Relaxed structures: Cu on AlGaAs2(110)

The contact is strained to fit the semiconductor's face, in one or more orientations, and the learned potential PET-MAD chose the terminations. DFT then relaxed each cell, with the semiconductor's middle held.

A periodic cell with two interfaces (Al28As52Cu112Ga24), relaxed in r2SCAN:
216
Lattice="4.0147 5.6667 0 -12.0441 5.6667 0 4.8673 1.1049 40.5671" pbc="T T T"
Al -6.022 2.833 0
Al -2.007 2.833 0
Al 2.007 2.833 0
As -8.029 4.245 0
As -4.015 4.245 0
As 0 4.245 0
Al -6.022 8.5 0
As -8.029 9.911 0
As -2.007 1.422 2.007
Ga -8.029 5.667 2.007
Ga -4.015 5.667 2.007
Ga 0 5.667 2.007
Ga 4.015 5.667 2.007
As -10.037 7.089 2.007
As -6.022 7.089 2.007
As -2.007 7.089 2.007
Al -2.007 2.833 4.015
Al 2.007 2.833 4.015
As -8.029 4.245 4.015
As -4.015 4.245 4.015
As 0 4.245 4.015
Al -6.022 8.5 4.015
Al -2.007 8.5 4.015
As -8.029 9.911 4.015
Ga -8.029 5.667 6.022
Ga -4.015 5.667 6.022
Ga 0 5.667 6.022
Ga 4.015 5.667 6.022
As -10.037 7.089 6.022
As -6.022 7.089 6.022
As -2.007 7.089 6.022
As 2.007 7.089 6.022
Al -2.01 2.837 8.037
As 0.013 4.22 8.017
As -3.995 4.287 8.037
Al -6.045 8.506 8.033
Al -1.985 8.539 8.01
As -8.057 9.903 8.038
As -4.021 9.902 8.026
Al 2.006 2.788 8.062
Ga 0.006 5.673 9.979
Ga -3.995 5.821 9.965
As -6.07 7.104 10.046
As -1.933 7.143 10.011
As 2 7.086 10.045
Ga -8.005 5.601 10.071
Ga 3.974 5.632 10.064
As -10.043 6.985 10.056
As -0.022 4.286 12.03
As -3.898 4.503 12.016
As -3.947 9.754 12.043
Al 1.858 2.613 12.117
Al -2.022 2.807 12.07
As 3.866 4.216 12.118
Al -6.098 8.429 12.116
Al -1.757 8.475 12.068
Cu 3.387 5.779 14.043
Cu -3.517 6.049 13.992
Cu 1.882 0.941 14.139
Cu 0.051 2.557 14.069
Cu -1.706 4.348 14.112
Cu 0.799 5.128 14.132
Cu -5.967 5.39 14.104
Cu -1.04 6.819 14.055
Cu -4.266 3.501 14.176
Cu -7.632 7.24 14.157
Cu 1.596 7.486 14.235
Cu -2.81 8.541 14.226
Cu -6.876 9.734 14.235
Cu -4.433 10.494 14.226
Cu 2.629 3.339 14.293
Cu -5.23 7.832 14.291
Cu -3.17 4.597 16.132
Cu -2.478 7.055 16.138
Cu 2.924 1.84 16.24
Cu -1.382 2.886 16.191
Cu 1.102 3.593 16.202
Cu -0.672 5.347 16.162
Cu -7.383 5.742 16.232
Cu 1.869 6.021 16.18
Cu -4.909 6.377 16.21
Cu 4.365 6.791 16.173
Cu 0.066 7.776 16.191
Cu -1.673 9.594 16.2
Cu -5.883 10.738 16.237
Cu 3.66 4.346 16.254
Cu -6.66 8.236 16.275
Cu -4.174 8.925 16.256
Cu 1.419 2.126 18.238
Cu -2.88 3.151 18.2
Cu -0.355 3.884 18.235
Cu -4.621 4.925 18.229
Cu -2.138 5.634 18.201
Cu 0.387 6.341 18.218
Cu 2.891 7.068 18.223
Cu -3.877 7.426 18.24
Cu -1.401 8.103 18.208
Cu 2.159 4.597 18.267
Cu 4.688 5.347 18.284
Cu -8.861 6.042 18.286
Cu -6.354 6.744 18.269
Cu -8.114 8.529 18.294
Cu -5.606 9.237 18.294
Cu -3.11 9.925 18.27
Cu -1.841 4.169 20.246
Cu -1.087 6.648 20.25
Cu -0.331 9.12 20.247
Cu -0.057 2.417 20.27
Cu 2.451 3.143 20.309
Cu 0.682 4.892 20.278
Cu -6.075 5.261 20.292
Cu 3.2 5.623 20.306
Cu -3.587 5.948 20.256
Cu 5.731 6.349 20.328
Cu -7.812 7.066 20.32
Cu 1.426 7.37 20.264
Cu -5.316 7.754 20.306
Cu -2.838 8.443 20.283
Cu -7.071 9.536 20.334
Cu -4.566 10.244 20.325
Cu -1.535 2.702 22.303
Cu 0.977 3.436 22.329
Cu -3.299 4.474 22.29
Cu -0.794 5.184 22.291
Cu -7.53 5.602 22.347
Cu 1.711 5.917 22.324
Cu -5.037 6.281 22.317
Cu 4.238 6.628 22.349
Cu -2.566 6.955 22.286
Cu -0.057 7.648 22.295
Cu -4.287 8.774 22.349
Cu -1.769 9.45 22.312
Cu 2.755 1.708 22.369
Cu 3.503 4.16 22.361
Cu -6.766 8.066 22.365
Cu -6.024 10.567 22.374
Cu -0.519 3.716 24.327
Cu -4.733 4.82 24.338
Cu -2.261 5.491 24.329
Cu -1.545 7.936 24.312
Cu 0.981 8.631 24.303
Cu -3.209 9.793 24.337
Cu 1.235 1.978 24.383
Cu 3.84 2.701 24.418
Cu 2.018 4.453 24.362
Cu 4.525 5.18 24.426
Cu 0.223 6.194 24.386
Cu -6.468 6.616 24.411
Cu 2.737 6.903 24.402
Cu -4.004 7.317 24.369
Cu -5.758 9.115 24.394
Cu -4.98 11.617 24.421
Cu 2.352 2.933 26.347
Cu -2.071 3.965 26.308
Cu 0.488 4.625 26.349
Cu -0.488 8.913 26.258
Cu -4.657 10.119 26.316
Cu -6.132 5.161 26.372
Cu -3.704 5.914 26.363
Cu 5.554 6.247 26.444
Cu -1.244 6.494 26.447
Cu -2.899 8.347 26.437
Cu 4.823 3.685 26.543
Cu 3.047 5.458 26.457
Cu 1.24 7.156 26.53
Cu -5.402 7.718 26.471
Cu 3.725 7.946 26.469
Cu -7.898 6.91 26.578
Al -0.926 3.921 28.456
Al 2.883 3.887 28.507
As -3.078 5.239 28.541
As 0.996 5.583 28.512
Al -5.336 9.381 28.497
Al -1.21 9.584 28.457
As -3.338 10.988 28.486
As 4.851 5.391 28.566
As 2.854 2.522 30.541
Ga -7.221 6.731 30.534
Ga -3.124 6.728 30.513
As -5.18 8.079 30.54
As -1.185 8.221 30.507
As 2.928 8.259 30.529
Ga 4.866 6.793 30.598
Ga 0.88 6.912 30.57
Al 2.853 3.949 32.537
Al -1.13 3.973 32.549
As -3.16 5.344 32.543
As 0.87 5.397 32.521
Al -5.177 9.564 32.515
Al -1.165 9.609 32.532
As -3.186 10.994 32.543
As 4.876 5.329 32.553
As 2.86 2.527 34.545
Ga -7.177 6.772 34.545
Ga -3.162 6.772 34.545
Ga 0.853 6.772 34.545
Ga 4.867 6.772 34.545
As -5.169 8.194 34.545
As -1.155 8.194 34.545
As 2.86 8.194 34.545
Al -1.155 3.938 36.552
Al 2.86 3.938 36.552
As -3.162 5.349 36.552
As 0.853 5.349 36.552
As 4.867 5.349 36.552
Al -5.169 9.605 36.552
Al -1.155 9.605 36.552
As -3.162 11.016 36.552
As 2.86 2.527 38.56
Ga -7.177 6.772 38.56
Ga -3.162 6.772 38.56
Ga 0.853 6.772 38.56
Ga 4.867 6.772 38.56
As -5.169 8.194 38.56
As -1.155 8.194 38.56
As 2.86 8.194 38.56

A periodic cell with two interfaces (Al21As45Cu82Ga24), relaxed in r2SCAN:
172
Lattice="0 5.6667 0 -12.0441 0 0 0.6258 1.6795 44.2912" pbc="T T T"
Al -10.037 2.833 0
Al -6.022 2.833 0
Al -2.007 2.833 0
As -8.029 4.245 0
As -4.015 4.245 0
As 0 4.245 0
As -10.037 1.422 2.007
As -6.022 1.422 2.007
As -2.007 1.422 2.007
Ga -8.029 5.667 2.007
Ga -4.015 5.667 2.007
Ga 0 5.667 2.007
Al -10.037 2.833 4.015
Al -6.022 2.833 4.015
Al -2.007 2.833 4.015
As -8.029 4.245 4.015
As -4.015 4.245 4.015
As 0 4.245 4.015
As -10.037 1.422 6.022
As -6.022 1.422 6.022
As -2.007 1.422 6.022
Ga -8.029 5.667 6.022
Ga -4.015 5.667 6.022
Ga 0 5.667 6.022
Al -10.035 2.836 8.034
Al -6.019 2.829 8.037
Al -2.017 2.84 8.022
As -8.024 4.243 8.025
As -0.003 4.241 8.015
As -4.022 4.253 8.039
As -10.038 1.407 10.034
As -2.018 1.415 10.01
Ga -8.022 5.683 10.017
Ga -0.006 5.679 10.003
As -6.017 1.438 10.063
Ga -4.024 5.673 10.056
Al -2.031 2.857 11.986
As -8.048 4.204 12.018
As 0.003 4.214 11.953
Al -10.061 2.797 12.053
Al -5.978 2.847 12.093
As -4 4.299 12.097
As -1.873 1.53 14.016
As -6.065 1.422 14.081
Ga -0.169 5.389 14.069
Ga -8.089 5.65 14.056
As -10.143 1.538 14.184
Ga -3.767 5.496 14.277
Cu -8.055 3.146 14.494
Cu -0.48 2.564 15.952
Cu -10.01 3.58 16.015
Cu -3.961 3.82 16.144
Cu -1.564 4.841 16.101
Cu -11.178 5.901 16.15
Cu -8.737 1.383 16.207
Cu -2.844 1.525 16.182
Cu -6.293 2.623 16.167
Cu -5.235 5.97 16.181
Cu -7.616 4.771 16.268
Cu -0.959 0.903 17.822
Cu -10.639 1.975 17.82
Cu 0.227 4.197 17.759
Cu -9.44 5.32 17.849
Cu -6.977 0.863 17.904
Cu -4.562 2.051 17.891
Cu -8.198 3.076 17.9
Cu -2.173 3.171 17.853
Cu -5.783 4.274 17.912
Cu -3.361 5.449 17.865
Cu -8.831 1.376 19.549
Cu -0.364 2.574 19.549
Cu -1.551 4.858 19.536
Cu -11.226 5.928 19.525
Cu -2.757 1.458 19.572
Cu -6.378 2.562 19.605
Cu -10.023 3.66 19.553
Cu -3.961 3.736 19.603
Cu -7.609 4.808 19.585
Cu -5.167 5.981 19.59
Cu -7.004 0.843 21.277
Cu -0.95 0.877 21.275
Cu -10.617 1.961 21.257
Cu -4.563 2.019 21.293
Cu -8.219 3.093 21.267
Cu -2.145 3.16 21.272
Cu -5.79 4.271 21.293
Cu 0.24 4.26 21.268
Cu -9.426 5.357 21.28
Cu -3.345 5.429 21.286
Cu -8.818 1.393 22.99
Cu -2.737 1.467 23.003
Cu -6.4 2.552 22.999
Cu -0.347 2.567 23.005
Cu -10.018 3.65 23.003
Cu -3.956 3.723 22.992
Cu -7.617 4.793 23
Cu -1.539 4.851 23.001
Cu -11.206 5.951 23.012
Cu -5.172 5.979 22.988
Cu -10.614 1.954 24.746
Cu -4.558 2.017 24.688
Cu -8.221 3.079 24.718
Cu -2.144 3.159 24.714
Cu -5.771 4.263 24.677
Cu 0.251 4.267 24.732
Cu -9.412 5.355 24.721
Cu -3.346 5.432 24.686
Cu -7.002 6.506 24.683
Cu -0.938 6.547 24.745
Cu -8.821 1.353 26.423
Cu -2.743 1.478 26.42
Cu -6.365 2.555 26.371
Cu -3.945 3.745 26.397
Cu -7.582 4.772 26.377
Cu -1.551 4.864 26.433
Cu -5.167 5.971 26.366
Cu -0.341 2.591 26.457
Cu -10.024 3.667 26.456
Cu -11.195 5.896 26.527
Cu -6.994 6.462 28.009
Cu -10.549 1.933 28.135
Cu -4.613 1.994 28.107
Cu -8.115 3.075 28.072
Cu -2.22 3.212 28.106
Cu -5.678 4.311 28.112
Cu -3.337 5.512 28.136
Cu -0.948 6.542 28.193
Cu 0.138 4.261 28.327
Cu -9.386 5.272 28.264
Cu -7.432 4.837 29.785
Ga -3.127 1.515 30.007
As -9.491 3.195 30.112
Ga -11.569 1.396 30.217
Ga -7.435 1.664 30.234
As -5.42 3.109 30.202
As -1.225 3.213 30.265
Al -9.419 4.476 32.232
Al -5.332 4.523 32.197
As -3.357 5.979 32.189
Al -1.391 4.531 32.302
As -11.402 5.891 32.334
As -7.402 5.879 32.27
Ga -3.387 1.68 34.234
As -5.38 3.113 34.227
Ga -11.413 1.691 34.287
Ga -7.387 1.692 34.273
As -9.401 3.086 34.253
As -1.383 3.092 34.28
Al -9.403 4.513 36.256
Al -5.388 4.506 36.253
Al -1.386 4.518 36.268
As -11.415 5.92 36.276
As -7.393 5.921 36.266
As -3.391 5.93 36.253
Ga -11.418 1.679 38.269
Ga -7.404 1.679 38.269
Ga -3.389 1.679 38.269
As -9.411 3.102 38.269
As -5.396 3.102 38.269
As -1.381 3.102 38.269
Al -9.411 4.513 40.277
Al -5.396 4.513 40.277
Al -1.381 4.513 40.277
As -11.418 5.924 40.277
As -7.404 5.924 40.277
As -3.389 5.924 40.277
Ga -11.418 1.679 42.284
Ga -7.404 1.679 42.284
Ga -3.389 1.679 42.284
As -9.411 3.102 42.284
As -5.396 3.102 42.284
As -1.381 3.102 42.284

A periodic cell with two interfaces (Al28As60Cu105Ga32), relaxed in r2SCAN:
225
Lattice="4.0147 5.6667 0 -12.0441 5.6667 0 0.2649 -2.8133 44.1824" pbc="T T T"
Al -6.022 2.833 0
Al -2.007 2.833 0
Al 2.007 2.833 0
As -8.029 4.245 0
As -4.015 4.245 0
As 0 4.245 0
Al -6.022 8.5 0
As -8.029 9.911 0
Ga 0 0 2.007
As -2.007 1.422 2.007
Ga -8.029 5.667 2.007
Ga -4.015 5.667 2.007
Ga 0 5.667 2.007
As -10.037 7.089 2.007
As -6.022 7.089 2.007
As -2.007 7.089 2.007
Al -6.022 2.833 4.015
Al -2.007 2.833 4.015
Al 2.007 2.833 4.015
As -8.029 4.245 4.015
As -4.015 4.245 4.015
As 0 4.245 4.015
Al -6.022 8.5 4.015
As -8.029 9.911 4.015
Ga 0 0 6.022
As -2.007 1.422 6.022
Ga -8.029 5.667 6.022
Ga -4.015 5.667 6.022
Ga 0 5.667 6.022
As -10.037 7.089 6.022
As -6.022 7.089 6.022
As -2.007 7.089 6.022
Al -6.031 2.836 8.03
Al -2.013 2.833 8.033
Al 2.007 2.834 8.039
As -8.041 4.248 8.032
As -0.003 4.248 8.03
As -4.022 4.252 8.033
Al -6.034 8.495 8.041
As -8.03 9.922 8.037
As -2.008 1.409 10.035
Ga -8.052 5.664 10.044
Ga -4.039 5.683 10.036
Ga -0.01 5.671 10.037
As -2.02 7.085 10.035
Ga 0.01 0.003 10.054
As -10.037 7.106 10.065
As -6.051 7.09 10.062
Al -6.047 2.838 12.031
Al -2.029 2.842 12.019
As -8.076 4.209 12.031
As -4.037 4.231 12.015
As -0.015 4.234 12.031
Al 2.021 2.876 12.068
Al -6.056 8.469 12.102
As -8.023 9.947 12.083
Ga -0.073 0.029 14.104
As -2.122 1.534 14.081
Ga -8.105 5.47 14.119
Ga -3.966 5.492 14.101
Ga -0.055 5.559 14.08
As -6.039 7.013 14.101
As -2.025 7.133 14.058
As -10.042 7.226 14.135
Cu 2.625 3.179 16.037
Cu -2.135 5.466 16.02
Cu -1.637 0.096 16.096
Cu -4.033 1.415 16.093
Cu 0.49 1.729 16.127
Cu -6.408 2.602 16.1
Cu -1.911 2.877 16.062
Cu -8.81 3.711 16.068
Cu -4.274 4.061 16.11
Cu -6.684 5.148 16.122
Cu -6.929 7.899 16.144
Cu 0.208 4.324 16.151
Cu -11.324 4.709 16.187
Cu -9.123 6.235 16.207
Cu -4.569 6.747 16.154
Cu -0.138 0.346 18.129
Cu -2.505 1.457 18.081
Cu 2.024 1.837 18.128
Cu -4.877 2.628 18.096
Cu -0.378 2.947 18.115
Cu -7.293 3.756 18.095
Cu -2.73 4.129 18.074
Cu 1.77 4.455 18.103
Cu -9.766 4.861 18.137
Cu -5.178 5.288 18.109
Cu -0.642 5.652 18.081
Cu -7.578 6.42 18.128
Cu -3.013 6.789 18.076
Cu -5.422 7.94 18.126
Cu -7.89 8.991 18.128
Cu -1.005 1.571 20.125
Cu -3.368 2.733 20.088
Cu 1.145 3.085 20.117
Cu -5.767 3.861 20.094
Cu -1.225 4.226 20.093
Cu 3.295 4.587 20.119
Cu -8.199 4.986 20.104
Cu -3.628 5.368 20.08
Cu 0.893 5.723 20.086
Cu -10.64 6.096 20.116
Cu -6.057 6.501 20.106
Cu -1.505 6.878 20.089
Cu -8.498 7.62 20.131
Cu -3.901 8.031 20.098
Cu -6.342 9.134 20.12
Cu -1.608 0.168 22.112
Cu -3.994 1.32 22.078
Cu 0.532 1.682 22.109
Cu -6.379 2.449 22.078
Cu -1.854 2.823 22.102
Cu 2.671 3.197 22.118
Cu -8.815 3.592 22.099
Cu -4.246 3.971 22.095
Cu 0.281 4.332 22.115
Cu -11.235 4.702 22.129
Cu -6.659 5.094 22.099
Cu -2.109 5.468 22.092
Cu -9.099 6.221 22.099
Cu -4.517 6.616 22.067
Cu -6.944 7.73 22.094
Cu -0.085 0.285 24.115
Cu -2.489 1.419 24.102
Cu 2.048 1.786 24.105
Cu -4.857 2.564 24.084
Cu -0.342 2.921 24.117
Cu -7.261 3.698 24.074
Cu -2.711 4.074 24.097
Cu 1.81 4.429 24.112
Cu -9.682 4.822 24.093
Cu -5.115 5.223 24.07
Cu -0.594 5.585 24.096
Cu -7.552 6.342 24.085
Cu -2.985 6.721 24.069
Cu -5.404 7.853 24.07
Cu -7.841 8.958 24.104
Cu -0.681 -1.133 26.125
Cu -3.084 -0.004 26.103
Cu 1.465 0.355 26.094
Cu -5.467 1.173 26.076
Cu -0.991 1.508 26.115
Cu -7.871 2.298 26.053
Cu -3.325 2.699 26.101
Cu 1.186 3.029 26.106
Cu -10.32 3.41 26.052
Cu -5.734 3.829 26.055
Cu -1.2 4.182 26.123
Cu -8.123 4.943 26.087
Cu -3.576 5.338 26.084
Cu -5.98 6.454 26.053
Cu -8.487 7.525 26.09
Cu 0.559 1.564 28.039
Cu -6.338 2.408 28.045
Cu -8.764 3.499 27.984
Cu -4.218 3.997 28.043
Cu -6.95 7.61 27.994
Cu -3.922 1.299 28.067
Cu 2.726 3.006 28.088
Cu 0.322 4.322 28.113
Cu -11.211 4.651 28.085
Cu -6.563 5.134 28.055
Cu -2.037 5.518 28.096
Cu -4.435 6.637 28.114
Cu -1.564 0.135 28.162
Cu -1.8 2.713 28.161
Cu -9.062 6.109 28.183
Ga -7.778 2.642 30.058
Ga -3.655 2.688 30.088
Ga 0.229 2.763 30.114
As -5.724 4.197 30.093
As -1.727 4.346 30.131
As -9.722 4.408 30.058
As 2.2 4.392 30.1
Ga -7.788 8.541 30.082
Al -9.725 5.736 32.118
Al -5.758 5.659 32.087
As -7.724 7.136 32.109
Al -1.728 0.03 32.168
As -3.733 1.42 32.171
As 0.282 1.425 32.155
Al -1.733 5.7 32.165
As -3.763 7.066 32.158
Ga -7.771 2.854 34.142
Ga -3.753 2.87 34.149
As -9.755 4.297 34.119
As -5.766 4.276 34.123
As 2.291 4.262 34.15
Ga -7.735 8.525 34.135
Ga 0.274 2.858 34.151
As -1.734 4.271 34.153
Al -9.763 5.689 36.145
Al -5.759 5.682 36.143
As -7.756 7.108 36.148
Al -1.739 0.02 36.15
As -3.748 1.438 36.151
As 0.271 1.434 36.154
Al -1.742 5.691 36.155
As -3.753 7.102 36.151
As -1.742 -1.391 38.16
Ga -7.765 2.853 38.16
Ga -3.75 2.853 38.16
Ga 0.265 2.853 38.16
As -9.772 4.276 38.16
As -5.757 4.276 38.16
As -1.742 4.276 38.16
Ga -7.764 8.52 38.16
Al -1.742 0.02 40.168
As -7.765 1.431 40.168
As -3.75 1.431 40.168
As 0.265 1.431 40.168
Al -9.772 5.687 40.168
Al -5.757 5.687 40.168
Al -1.742 5.687 40.168
As -7.765 7.098 40.168
As -1.742 -1.391 42.175
Ga -7.765 2.853 42.175
Ga -3.75 2.853 42.175
Ga 0.265 2.853 42.175
As -9.772 4.276 42.175
As -5.757 4.276 42.175
As -1.742 4.276 42.175
Ga -7.764 8.52 42.175

A periodic cell with two interfaces (Al28As56Cu106Ga28), relaxed in r2SCAN:
218
Lattice="0 5.6667 0 -16.0587 0 0 1.3075 -1.1905 41.4249" pbc="T T T"
Al -14.051 2.833 0
Al -10.037 2.833 0
Al -6.022 2.833 0
Al -2.007 2.833 0
As -12.044 4.245 0
As -8.029 4.245 0
As -4.015 4.245 0
As 0 4.245 0
Ga -12.044 0 2.007
Ga -8.029 0 2.007
Ga -4.015 0 2.007
Ga 0 0 2.007
As -14.051 1.422 2.007
As -10.037 1.422 2.007
As -6.022 1.422 2.007
As -2.007 1.422 2.007
Al -14.051 2.833 4.015
Al -10.037 2.833 4.015
Al -6.022 2.833 4.015
Al -2.007 2.833 4.015
As -12.044 4.245 4.015
As -8.029 4.245 4.015
As -4.015 4.245 4.015
As 0 4.245 4.015
Ga -12.044 0 6.022
Ga -8.029 0 6.022
Ga -4.015 0 6.022
Ga 0 0 6.022
As -14.051 1.422 6.022
As -10.037 1.422 6.022
As -6.022 1.422 6.022
As -2.007 1.422 6.022
Al -14.058 2.842 8.018
Al -9.994 2.853 8.029
Al -2.019 2.86 8.003
As -12.03 4.221 8.001
As -4.043 4.222 8
As 0.007 4.239 7.996
Al -6.043 2.807 8.065
As -8.01 4.285 8.069
Ga -12.002 0.07 9.904
As -2.029 1.377 9.932
Ga -4.024 -0.028 9.986
Ga -0.036 -0.005 9.975
As -14.026 1.428 10.035
As -10.022 1.468 10.05
Ga -8.016 0.018 10.134
As -5.994 1.432 10.126
As -0.038 4.12 11.912
Al -13.932 2.963 12.021
As -3.768 4.274 12.03
Al -1.99 2.431 12.107
Al -10.206 2.774 12.131
As -8.079 4.215 12.141
As -12.002 4.557 12.051
Al -5.834 2.822 12.178
Cu -15.002 0.682 12.365
Cu -2.781 0.138 13.917
Cu -13.212 0.022 14.046
Cu -11.08 1.139 14.036
Cu -3.742 2.399 14.048
Cu -7.996 0.046 14.092
Cu -0.641 1.24 14.075
Cu -12.285 3.27 14.121
Cu -10.132 4.533 14.08
Cu -4.892 4.679 14.131
Cu -5.884 1.267 14.162
Cu -14.452 2.194 14.243
Cu -9.039 2.267 14.223
Cu -1.542 3.577 14.195
Cu -15.446 4.671 14.173
Cu -6.962 3.453 14.251
Cu -2.159 1.801 15.93
Cu -1.081 -0.448 15.974
Cu -14.952 0.585 16.004
Cu -9.588 0.571 16
Cu -4.274 0.665 15.961
Cu -12.769 1.678 15.996
Cu -7.475 1.74 16.035
Cu -10.672 2.851 16.007
Cu -5.313 2.935 16.007
Cu 0.023 2.914 16.015
Cu -13.85 3.991 15.974
Cu -8.562 4.006 16.046
Cu -3.2 4.095 15.957
Cu -11.699 5.11 15.971
Cu -6.411 5.181 16.015
Cu -2.664 0.096 17.832
Cu -0.519 1.216 17.826
Cu -14.404 2.305 17.842
Cu -3.72 2.346 17.822
Cu -1.594 3.488 17.831
Cu -15.488 4.597 17.848
Cu -4.79 4.613 17.846
Cu -13.325 0.03 17.856
Cu -7.998 0.043 17.892
Cu -11.19 1.158 17.877
Cu -5.859 1.203 17.864
Cu -9.076 2.297 17.892
Cu -12.265 3.427 17.866
Cu -6.93 3.449 17.875
Cu -10.14 4.566 17.892
Cu -6.38 -0.528 19.717
Cu -1.048 -0.484 19.679
Cu -14.954 0.637 19.699
Cu -4.249 0.631 19.701
Cu -12.803 1.747 19.736
Cu -7.455 1.735 19.742
Cu -2.122 1.783 19.69
Cu -5.305 2.879 19.704
Cu 0.021 2.908 19.689
Cu -13.879 4.018 19.709
Cu -8.528 4 19.742
Cu -3.187 4.045 19.688
Cu -11.742 -0.523 19.752
Cu -9.602 0.599 19.756
Cu -10.673 2.874 19.759
Cu -2.651 0.074 21.547
Cu -0.521 1.22 21.543
Cu -7.981 0.012 21.592
Cu -13.358 0.069 21.583
Cu -11.207 1.179 21.62
Cu -5.827 1.159 21.574
Cu -9.055 2.284 21.608
Cu -3.706 2.328 21.566
Cu -14.432 2.357 21.569
Cu -6.893 3.414 21.571
Cu -12.278 3.457 21.627
Cu -1.596 3.486 21.55
Cu -10.136 4.557 21.615
Cu -4.769 4.574 21.561
Cu 0.552 4.614 21.557
Cu -6.319 -0.561 23.415
Cu -1.094 -0.471 23.397
Cu -14.991 0.688 23.401
Cu -7.43 1.681 23.442
Cu -2.131 1.78 23.441
Cu -5.278 2.835 23.45
Cu -0.001 2.93 23.418
Cu -8.497 3.937 23.412
Cu -11.743 -0.497 23.491
Cu -9.601 0.567 23.482
Cu -4.201 0.609 23.465
Cu -12.83 1.796 23.474
Cu -10.657 2.816 23.53
Cu -3.219 4.032 23.457
Cu -13.892 4.078 23.458
Cu -7.863 -0.045 25.212
Cu -6.941 3.334 25.225
Cu -1.639 3.453 25.24
Cu -10.007 4.464 25.249
Cu 0.454 4.642 25.212
Cu -2.606 0.11 25.348
Cu -13.488 0.156 25.251
Cu -5.788 1.195 25.3
Cu -0.478 1.306 25.287
Cu -9.065 2.126 25.444
Cu -14.418 2.5 25.351
Cu -12.214 3.511 25.392
Cu -4.803 4.492 25.368
Cu -11.306 1.156 25.452
Cu -3.691 2.314 25.528
As -0.714 -0.005 27.274
As -8.915 0.36 27.316
As -4.582 0.455 27.295
Ga -14.489 4.222 27.293
Ga -2.861 4.158 27.273
Ga -6.701 4.629 27.279
As -12.684 0.308 27.485
Ga -10.86 4.326 27.462
Al -0.697 1.551 29.249
As -6.72 3.132 29.298
Al -8.712 1.69 29.371
Al -4.733 1.684 29.41
As -14.766 3.004 29.397
As -2.695 3.006 29.41
Al -12.748 1.656 29.493
As -10.736 3.034 29.503
As -12.758 0.196 31.438
As -4.721 0.219 31.376
As -0.699 0.244 31.35
As -8.705 0.254 31.376
Ga -14.78 4.462 31.384
Ga -10.716 4.512 31.436
Ga -6.726 4.472 31.368
Ga -2.69 4.486 31.376
Al -8.717 1.647 33.396
Al -4.712 1.64 33.386
Al -0.706 1.639 33.381
Al -12.749 1.65 33.406
As -14.761 3.053 33.399
As -10.728 3.054 33.412
As -6.715 3.06 33.387
As -2.708 3.061 33.388
As -12.744 0.232 35.403
As -8.729 0.232 35.403
As -4.715 0.232 35.403
As -0.7 0.232 35.403
Ga -14.751 4.476 35.403
Ga -10.737 4.476 35.403
Ga -6.722 4.476 35.403
Ga -2.707 4.476 35.403
Al -12.744 1.643 37.41
Al -8.729 1.643 37.41
Al -4.715 1.643 37.41
Al -0.7 1.643 37.41
As -14.751 3.054 37.41
As -10.737 3.054 37.41
As -6.722 3.054 37.41
As -2.707 3.054 37.41
As -12.744 0.232 39.418
As -8.729 0.232 39.418
As -4.715 0.232 39.418
As -0.7 0.232 39.418
Ga -14.751 4.476 39.418
Ga -10.737 4.476 39.418
Ga -6.722 4.476 39.418
Ga -2.707 4.476 39.418
